Relaxed structures from a DFT study of SiH3Cl adsorbed on amorphous HfO2 with 6.7 OH per nm²

They can include metastable forms and reference structures, such as a clean host or a free molecule. Learned potentials proposed many of the starting structures, and made any amorphous part.

A slab (ClH17Hf28O63Si), relaxed in r2SCAN+rVV10 with the first 49 atoms held:
110
Lattice="11.0452 0 0 -0.3012 10.8186 0 0 0 30" pbc="T T F"
H 3.936 6.808 5
O 4.146 7.473 5.655
H 0.503 1.544 6.021
H 2.618 3.776 6.006
O 1.034 0.885 6.479
O 1.971 3.436 6.627
H 6.892 8.544 6.691
O 1.544 9.102 6.869
O 9.528 8.735 7.066
Hf 3.057 7.979 7.209
H 4.377 10.627 7.22
O 2.018 6.307 7.3
O 4.565 9.685 7.311
O 6.901 8.257 7.61
Hf -0.088 9.996 7.559
O 10.165 4.413 7.75
Hf 2.333 1.742 7.914
O 4.261 1.958 7.916
Hf 1.026 4.792 7.981
H 6.879 6.044 7.958
O 9.872 0.572 8.287
O 6.962 5.309 8.578
O 7.571 2.533 8.751
Hf 8.725 8.243 8.782
O 1.72 0.124 8.932
Hf 5.617 9.168 9.042
O 1.548 3.061 9.13
Hf 8.717 4.309 9.109
O 3.958 7.954 9.117
Hf 5.618 2.347 9.356
O 9.403 6.454 9.389
O 10.53 9.066 9.431
O 5.564 0.263 9.567
Hf 8.797 1.012 9.78
O 7.66 9.826 9.836
O 0.983 5.385 9.872
O 5.046 4.194 9.951
O 6.887 7.56 9.973
O 9.74 2.813 10.215
Hf 6.206 5.764 10.69
O 1.466 8.172 10.661
Hf 0.733 10.249 10.7
Hf -0.152 6.857 10.828
Hf 0.517 3.438 10.92
O 7.726 4.499 10.956
O 4.279 2.079 11.061
O 6.846 1.814 11.203
Hf 3.387 7.977 11.179
O 5.192 9.052 11.168
O 9.953 0.182 11.265
O 0.984 1.49 11.339
O 4.187 6.121 11.339
O 2.79 10.189 11.535
Hf 5.143 0.293 11.645
O 10.277 5.047 11.62
Hf 7.391 8.693 11.741
Hf 4.038 3.982 11.81
O 9.417 8.118 11.789
O 2.082 3.94 12.14
O 6.794 6.877 12.489
O 6.703 10.461 12.463
Hf 7.472 3.105 12.554
O 5.82 4.301 12.58
O 0.448 9.921 12.723
O 0.4 6.882 12.917
Hf 10.783 1.078 12.992
O -0.063 3.168 13.217
O 3.022 8.131 13.236
O 8.855 1.756 13.281
O 4.438 0.077 13.536
Hf 10.266 5.177 13.607
Hf 10.166 8.625 13.745
H 5.769 4.977 13.836
O 7.934 8.805 13.849
Hf 2.24 10.096 13.77
O 6.481 1.84 13.931
O 8.307 4.589 14.026
O 3.234 5.244 14.017
Hf 7.892 0.15 14.13
O 1.559 1.238 14.063
O 3.891 2.843 14.05
Hf 1.878 3.33 14.123
Hf 1.952 6.824 14.368
O 9.621 10.54 14.38
Hf 7.378 6.825 14.464
O 9.444 6.86 14.567
O 0.799 5.069 14.784
O 5.846 5.401 14.767
O 0.991 8.642 14.851
Hf 4.888 1.382 15.021
H 7.598 2.931 15.587
O 3.079 10.774 15.703
O 6.212 10.797 15.68
Si 8.278 4.196 15.849
Hf 4.211 4.774 15.812
O 6.473 7.859 15.902
H 9.76 4.111 15.979
H 6.101 9.875 15.994
O 2.448 3.543 16.178
H 7.875 5.613 16.153
O 2.92 6.498 16.189
H 2.774 0.07 16.441
O 5.12 2.917 16.467
H 5.955 7.337 16.539
H 1.765 4.003 16.68
H 3.1 6.978 17.002
H 5.835 2.998 17.123
O 4.992 5.675 17.414
H 5.741 5.295 17.894
Cl 7.787 3.861 18.051

A slab (ClH17Hf28O63Si), relaxed in r2SCAN+rVV10 with the first 49 atoms held:
110
Lattice="11.0452 0 0 -0.3012 10.8186 0 0 0 30" pbc="T T F"
H 3.936 6.808 5
O 4.146 7.473 5.655
H 0.503 1.544 6.021
H 2.618 3.776 6.006
O 1.034 0.885 6.479
O 1.971 3.436 6.627
H 6.892 8.544 6.691
O 1.544 9.102 6.869
O 9.528 8.735 7.066
Hf 3.057 7.979 7.209
H 4.377 10.627 7.22
O 2.018 6.307 7.3
O 4.565 9.685 7.311
O 6.901 8.257 7.61
Hf -0.088 9.996 7.559
O 10.165 4.413 7.75
Hf 2.333 1.742 7.914
O 4.261 1.958 7.916
Hf 1.026 4.792 7.981
H 6.879 6.044 7.958
O 9.872 0.572 8.287
O 6.962 5.309 8.578
O 7.571 2.533 8.751
Hf 8.725 8.243 8.782
O 1.72 0.124 8.932
Hf 5.617 9.168 9.042
O 1.548 3.061 9.13
Hf 8.717 4.309 9.109
O 3.958 7.954 9.117
Hf 5.618 2.347 9.356
O 9.403 6.454 9.389
O 10.53 9.066 9.431
O 5.564 0.263 9.567
Hf 8.797 1.012 9.78
O 7.66 9.826 9.836
O 0.983 5.385 9.872
O 5.046 4.194 9.951
O 6.887 7.56 9.973
O 9.74 2.813 10.215
Hf 6.206 5.764 10.69
O 1.466 8.172 10.661
Hf 0.733 10.249 10.7
Hf -0.152 6.857 10.828
Hf 0.517 3.438 10.92
O 7.726 4.499 10.956
O 4.279 2.079 11.061
O 6.846 1.814 11.203
Hf 3.387 7.977 11.179
O 5.192 9.052 11.168
O 9.973 0.156 11.248
O 0.987 1.48 11.339
O 4.173 6.113 11.329
O 2.798 10.172 11.549
Hf 5.161 0.301 11.636
O 10.299 5.038 11.597
Hf 4.024 4.004 11.763
O 9.404 8.089 11.788
Hf 7.38 8.704 11.752
O 2.088 3.87 12.165
O 6.734 6.888 12.47
O 6.685 10.459 12.512
Hf 7.481 3.126 12.61
O 5.769 4.24 12.608
O 0.453 9.9 12.727
O 0.389 6.871 12.92
Hf 10.791 1.063 12.978
O 8.857 1.71 13.207
O -0.074 3.151 13.231
O 3.016 8.108 13.244
O 4.415 0.177 13.522
Hf 10.224 5.147 13.583
Hf 10.157 8.584 13.743
O 8.28 4.694 13.806
O 7.951 8.766 13.841
Hf 2.249 10.085 13.754
H 5.796 4.864 13.926
O 3.2 5.197 14.019
O 1.567 1.222 14.075
O 6.572 1.872 14.107
Hf 7.923 0.149 14.165
Hf 1.861 3.325 14.168
O 3.898 2.857 14.321
Hf 7.418 6.694 14.378
Hf 1.929 6.799 14.379
O 9.645 10.516 14.388
O 9.458 6.833 14.622
O 0.746 5.048 14.822
O 5.879 5.308 14.844
O 0.987 8.618 14.867
Hf 4.935 1.317 15.092
O 3.12 10.663 15.705
O 6.198 10.65 15.675
Hf 4.188 4.665 15.804
H 6.099 9.712 15.928
O 6.628 7.65 15.951
O 2.959 6.453 16.172
O 2.344 3.586 16.255
H 0.55 0.404 16.549
Cl 9.054 1.837 16.506
H 6.044 7.142 16.534
H 2.534 10.692 16.465
O 5.055 2.8 16.617
H 1.675 4.164 16.639
H 3.175 6.914 16.986
H 9.303 9.854 17.088
Si 10.298 0.329 17.243
H 5.559 2.82 17.432
O 4.916 5.536 17.486
H 5.645 5.196 18.008
H 10.458 0.648 18.681

A slab (ClH17Hf28O63Si), relaxed in r2SCAN+rVV10 with the first 49 atoms held:
110
Lattice="11.0452 0 0 -0.3012 10.8186 0 0 0 30" pbc="T T F"
H 3.936 6.808 5
O 4.146 7.473 5.655
H 0.503 1.544 6.021
H 2.618 3.776 6.006
O 1.034 0.885 6.479
O 1.971 3.436 6.627
H 6.892 8.544 6.691
O 1.544 9.102 6.869
O 9.528 8.735 7.066
Hf 3.057 7.979 7.209
H 4.377 10.627 7.22
O 2.018 6.307 7.3
O 4.565 9.685 7.311
O 6.901 8.257 7.61
Hf -0.088 9.996 7.559
O 10.165 4.413 7.75
Hf 2.333 1.742 7.914
O 4.261 1.958 7.916
Hf 1.026 4.792 7.981
H 6.879 6.044 7.958
O 9.872 0.572 8.287
O 6.962 5.309 8.578
O 7.571 2.533 8.751
Hf 8.725 8.243 8.782
O 1.72 0.124 8.932
Hf 5.617 9.168 9.042
O 1.548 3.061 9.13
Hf 8.717 4.309 9.109
O 3.958 7.954 9.117
Hf 5.618 2.347 9.356
O 9.403 6.454 9.389
O 10.53 9.066 9.431
O 5.564 0.263 9.567
Hf 8.797 1.012 9.78
O 7.66 9.826 9.836
O 0.983 5.385 9.872
O 5.046 4.194 9.951
O 6.887 7.56 9.973
O 9.74 2.813 10.215
Hf 6.206 5.764 10.69
O 1.466 8.172 10.661
Hf 0.733 10.249 10.7
Hf -0.152 6.857 10.828
Hf 0.517 3.438 10.92
O 7.726 4.499 10.956
O 4.279 2.079 11.061
O 6.846 1.814 11.203
Hf 3.387 7.977 11.179
O 5.192 9.052 11.168
O 9.973 0.156 11.248
O 0.987 1.48 11.339
O 4.173 6.113 11.329
O 2.798 10.173 11.549
Hf 5.161 0.301 11.636
O 10.299 5.037 11.597
Hf 4.024 4.004 11.763
O 9.404 8.089 11.788
Hf 7.38 8.704 11.751
O 2.088 3.869 12.165
O 6.733 6.889 12.47
O 6.684 10.46 12.512
Hf 7.48 3.125 12.61
O 5.768 4.24 12.609
O 0.453 9.9 12.727
O 0.389 6.871 12.92
Hf 10.791 1.063 12.978
O 8.857 1.71 13.207
O -0.074 3.151 13.232
O 3.016 8.108 13.244
O 4.415 0.176 13.523
Hf 10.223 5.146 13.583
Hf 10.157 8.584 13.743
O 8.28 4.694 13.805
O 7.952 8.767 13.839
Hf 2.249 10.084 13.755
H 5.795 4.864 13.927
O 3.2 5.196 14.019
O 1.567 1.223 14.074
O 6.572 1.871 14.108
Hf 7.923 0.149 14.164
Hf 1.861 3.325 14.168
O 3.898 2.857 14.325
Hf 7.417 6.694 14.377
Hf 1.93 6.799 14.379
O 9.646 10.516 14.389
O 9.457 6.833 14.622
O 0.746 5.049 14.822
O 5.879 5.307 14.846
O 0.987 8.617 14.867
Hf 4.936 1.315 15.094
O 6.198 10.648 15.675
O 3.118 10.664 15.706
Hf 4.188 4.662 15.805
O 6.622 7.656 15.945
H 6.101 9.708 15.925
O 2.96 6.452 16.172
O 2.342 3.587 16.256
Cl 9.057 1.84 16.502
H 6.039 7.149 16.529
H 2.528 10.698 16.463
H 0.546 0.395 16.559
O 5.05 2.795 16.62
H 1.673 4.167 16.638
H 3.177 6.912 16.986
H 9.29 9.859 17.095
Si 10.292 0.33 17.248
H 5.538 2.812 17.445
O 4.915 5.53 17.488
H 5.644 5.193 18.01
H 10.449 0.652 18.685

A slab (ClH17Hf28O63Si), relaxed in r2SCAN+rVV10 with the first 49 atoms held:
110
Lattice="11.0452 0 0 -0.3012 10.8186 0 0 0 30" pbc="T T F"
H 3.936 6.808 5
O 4.146 7.473 5.655
H 0.503 1.544 6.021
H 2.618 3.776 6.006
O 1.034 0.885 6.479
O 1.971 3.436 6.627
H 6.892 8.544 6.691
O 1.544 9.102 6.869
O 9.528 8.735 7.066
Hf 3.057 7.979 7.209
H 4.377 10.627 7.22
O 2.018 6.307 7.3
O 4.565 9.685 7.311
O 6.901 8.257 7.61
Hf -0.088 9.996 7.559
O 10.165 4.413 7.75
Hf 2.333 1.742 7.914
O 4.261 1.958 7.916
Hf 1.026 4.792 7.981
H 6.879 6.044 7.958
O 9.872 0.572 8.287
O 6.962 5.309 8.578
O 7.571 2.533 8.751
Hf 8.725 8.243 8.782
O 1.72 0.124 8.932
Hf 5.617 9.168 9.042
O 1.548 3.061 9.13
Hf 8.717 4.309 9.109
O 3.958 7.954 9.117
Hf 5.618 2.347 9.356
O 9.403 6.454 9.389
O 10.53 9.066 9.431
O 5.564 0.263 9.567
Hf 8.797 1.012 9.78
O 7.66 9.826 9.836
O 0.983 5.385 9.872
O 5.046 4.194 9.951
O 6.887 7.56 9.973
O 9.74 2.813 10.215
Hf 6.206 5.764 10.69
O 1.466 8.172 10.661
Hf 0.733 10.249 10.7
Hf -0.152 6.857 10.828
Hf 0.517 3.438 10.92
O 7.726 4.499 10.956
O 4.279 2.079 11.061
O 6.846 1.814 11.203
Hf 3.387 7.977 11.179
O 5.192 9.052 11.168
O 9.973 0.171 11.255
O 1.002 1.484 11.349
O 4.181 6.122 11.338
Hf 5.163 0.301 11.647
O 10.289 5.043 11.595
O 2.79 10.187 11.569
Hf 7.387 8.697 11.743
Hf 4.045 3.977 11.807
O 9.413 8.101 11.791
O 2.084 3.961 12.136
O 6.75 6.896 12.47
O 6.698 10.465 12.484
Hf 7.509 3.155 12.582
O 5.812 4.291 12.597
O 0.449 9.908 12.72
O 0.388 6.877 12.926
Hf 10.791 1.069 12.989
O -0.059 3.158 13.197
O 3.009 8.106 13.241
O 8.869 1.732 13.26
O 4.451 0.065 13.58
Hf 10.227 5.162 13.581
Hf 2.239 10.059 13.723
O 8.289 4.705 13.817
Hf 10.154 8.6 13.752
O 7.951 8.778 13.832
H 5.782 4.913 13.928
O 6.57 1.898 14.022
O 3.898 2.828 13.997
Hf 7.919 0.136 14.138
O 1.56 1.23 14.092
Hf 1.871 3.345 14.109
O 3.218 5.238 14.058
Hf 7.429 6.708 14.387
Hf 1.92 6.793 14.393
O 9.634 10.527 14.389
O 9.474 6.848 14.62
O 0.752 5.025 14.81
O 5.865 5.364 14.843
O 1.017 8.651 14.848
Hf 4.938 1.448 14.981
O 6.217 10.782 15.681
O 3.237 0.171 15.839
Hf 4.194 4.798 15.872
H 2.482 0.747 16.038
O 6.698 7.687 15.961
H 6.127 9.875 16.026
O 2.448 3.498 16.17
O 2.829 6.434 16.241
H 3.87 8.885 16.241
O 5.079 2.899 16.483
H 1.758 3.977 16.645
H 6.198 7.197 16.628
H 2.888 6.918 17.085
H 5.524 2.975 17.331
Si 3.241 9.706 17.302
O 4.966 5.453 17.55
H 1.792 9.735 17.555
H 4.109 10.677 18.001
H 4.718 6.166 18.15
Cl 3.551 8.072 18.826

A slab (ClH17Hf28O63Si), relaxed in r2SCAN+rVV10 with the first 49 atoms held:
110
Lattice="11.0452 0 0 -0.3012 10.8186 0 0 0 30" pbc="T T F"
H 3.936 6.808 5
O 4.146 7.473 5.655
H 0.503 1.544 6.021
H 2.618 3.776 6.006
O 1.034 0.885 6.479
O 1.971 3.436 6.627
H 6.892 8.544 6.691
O 1.544 9.102 6.869
O 9.528 8.735 7.066
Hf 3.057 7.979 7.209
H 4.377 10.627 7.22
O 2.018 6.307 7.3
O 4.565 9.685 7.311
O 6.901 8.257 7.61
Hf -0.088 9.996 7.559
O 10.165 4.413 7.75
Hf 2.333 1.742 7.914
O 4.261 1.958 7.916
Hf 1.026 4.792 7.981
H 6.879 6.044 7.958
O 9.872 0.572 8.287
O 6.962 5.309 8.578
O 7.571 2.533 8.751
Hf 8.725 8.243 8.782
O 1.72 0.124 8.932
Hf 5.617 9.168 9.042
O 1.548 3.061 9.13
Hf 8.717 4.309 9.109
O 3.958 7.954 9.117
Hf 5.618 2.347 9.356
O 9.403 6.454 9.389
O 10.53 9.066 9.431
O 5.564 0.263 9.567
Hf 8.797 1.012 9.78
O 7.66 9.826 9.836
O 0.983 5.385 9.872
O 5.046 4.194 9.951
O 6.887 7.56 9.973
O 9.74 2.813 10.215
Hf 6.206 5.764 10.69
O 1.466 8.172 10.661
Hf 0.733 10.249 10.7
Hf -0.152 6.857 10.828
Hf 0.517 3.438 10.92
O 7.726 4.499 10.956
O 4.279 2.079 11.061
O 6.846 1.814 11.203
Hf 3.387 7.977 11.179
O 5.192 9.052 11.168
O 9.965 0.185 11.262
O 1.001 1.497 11.361
O 4.178 6.142 11.359
O 10.285 5.047 11.605
O 2.784 10.191 11.574
Hf 5.143 0.309 11.655
Hf 7.383 8.703 11.749
Hf 4.034 3.944 11.8
O 9.406 8.112 11.825
O 2.057 4.105 12.159
O 6.794 6.874 12.434
O 6.7 10.467 12.497
Hf 7.424 3.166 12.594
O 5.786 4.38 12.607
O 0.434 9.91 12.735
O 0.412 6.854 12.931
Hf 10.755 1.067 12.998
O -0.048 3.151 13.195
O 8.826 1.776 13.316
O 3.006 8.097 13.254
O 4.458 0.105 13.563
O 3.829 2.752 13.579
Hf 10.286 5.146 13.594
O 8.297 4.739 13.829
Hf 10.154 8.621 13.769
Hf 2.252 10.098 13.764
O 7.865 8.714 13.907
O 6.463 1.932 13.995
H 5.543 5.238 14.03
O 1.525 1.207 14.084
Hf 1.905 3.318 14.077
Hf 7.814 0.212 14.165
Hf 7.506 6.638 14.303
O 3.241 5.167 14.366
Hf 1.937 6.82 14.403
O 9.544 10.523 14.374
O 9.526 6.84 14.631
O 0.8 4.984 14.844
O 5.751 5.694 14.895
O 0.972 8.627 14.869
Hf 4.701 1.597 14.961
O 6.418 0.181 15.738
O 3.083 10.805 15.703
O 2.993 2.953 15.924
H 6.373 3.423 16.087
O 5.432 3.248 16.186
Hf 4.16 4.978 16.161
O 2.977 6.825 16.222
H 5.871 10.2 16.215
H 2.72 0.137 16.383
O 7.231 7.214 16.366
H 2.616 2.865 16.813
H 6.445 6.694 16.904
H 7.958 7.448 16.946
H 2.819 7.316 17.032
O 5.423 6.029 17.49
Cl 2.921 4.529 18.314
Si 5.262 6.532 19.048
H 4.02 7.323 19.245
H 6.412 7.457 19.277
H 5.345 5.438 20.036

A slab (ClH17Hf28O63Si), relaxed in r2SCAN+rVV10 with the first 49 atoms held:
110
Lattice="11.0452 0 0 -0.3012 10.8186 0 0 0 30" pbc="T T F"
H 3.936 6.808 5
O 4.146 7.473 5.655
H 0.503 1.544 6.021
H 2.618 3.776 6.006
O 1.034 0.885 6.479
O 1.971 3.436 6.627
H 6.892 8.544 6.691
O 1.544 9.102 6.869
O 9.528 8.735 7.066
Hf 3.057 7.979 7.209
H 4.377 10.627 7.22
O 2.018 6.307 7.3
O 4.565 9.685 7.311
O 6.901 8.257 7.61
Hf -0.088 9.996 7.559
O 10.165 4.413 7.75
Hf 2.333 1.742 7.914
O 4.261 1.958 7.916
Hf 1.026 4.792 7.981
H 6.879 6.044 7.958
O 9.872 0.572 8.287
O 6.962 5.309 8.578
O 7.571 2.533 8.751
Hf 8.725 8.243 8.782
O 1.72 0.124 8.932
Hf 5.617 9.168 9.042
O 1.548 3.061 9.13
Hf 8.717 4.309 9.109
O 3.958 7.954 9.117
Hf 5.618 2.347 9.356
O 9.403 6.454 9.389
O 10.53 9.066 9.431
O 5.564 0.263 9.567
Hf 8.797 1.012 9.78
O 7.66 9.826 9.836
O 0.983 5.385 9.872
O 5.046 4.194 9.951
O 6.887 7.56 9.973
O 9.74 2.813 10.215
Hf 6.206 5.764 10.69
O 1.466 8.172 10.661
Hf 0.733 10.249 10.7
Hf -0.152 6.857 10.828
Hf 0.517 3.438 10.92
O 7.726 4.499 10.956
O 4.279 2.079 11.061
O 6.846 1.814 11.203
Hf 3.387 7.977 11.179
O 5.192 9.052 11.168
O 9.972 0.158 11.235
O 0.984 1.48 11.342
O 4.167 6.114 11.324
O 2.78 10.157 11.548
O 10.294 5.04 11.591
Hf 5.226 0.311 11.655
Hf 4.018 3.994 11.759
O 9.403 8.093 11.826
Hf 7.372 8.71 11.789
O 2.078 3.875 12.168
O 6.759 6.875 12.464
Hf 7.47 3.12 12.602
O 5.77 4.293 12.591
O 6.698 10.445 12.595
O 0.44 9.888 12.726
O 0.421 6.843 12.911
Hf 10.752 1.051 12.965
O 8.833 1.723 13.21
O 10.952 3.147 13.205
O 3.019 8.11 13.258
O 4.368 0.188 13.49
Hf 10.255 5.128 13.576
Hf 2.234 10.08 13.729
O 8.288 4.72 13.786
H 5.767 4.987 13.786
Hf 10.149 8.589 13.762
O 7.923 8.684 13.935
O 6.467 1.876 13.988
O 3.214 5.236 13.965
O 1.531 1.229 14.065
Hf 1.821 3.286 14.139
O 3.877 2.912 14.215
Hf 7.931 0.229 14.312
O 9.618 10.497 14.326
Hf 7.509 6.637 14.36
Hf 1.914 6.815 14.372
O 9.532 6.8 14.63
O 5.846 5.421 14.744
O 0.777 5.016 14.823
O 0.987 8.6 14.871
Hf 4.873 1.333 15.043
Hf 4.197 4.651 15.621
O 5.964 10.592 15.58
O 3.015 10.759 15.692
O 2.447 3.529 16.221
O 3.04 6.4 16.168
H 2.631 0.098 16.348
O 7.098 7.118 16.342
Cl 8.481 1.61 16.422
O 5.24 2.907 16.48
H 6.139 10.316 16.487
H 6.2 2.909 16.634
H 1.77 4.025 16.696
H 8.849 8.994 16.666
H 6.011 6.2 17.009
H 3.176 6.901 16.975
O 5.294 5.577 17.384
Si 7.811 8.184 17.353
H 5.755 4.927 17.924
H 6.785 9.124 17.897
H 8.418 7.479 18.511
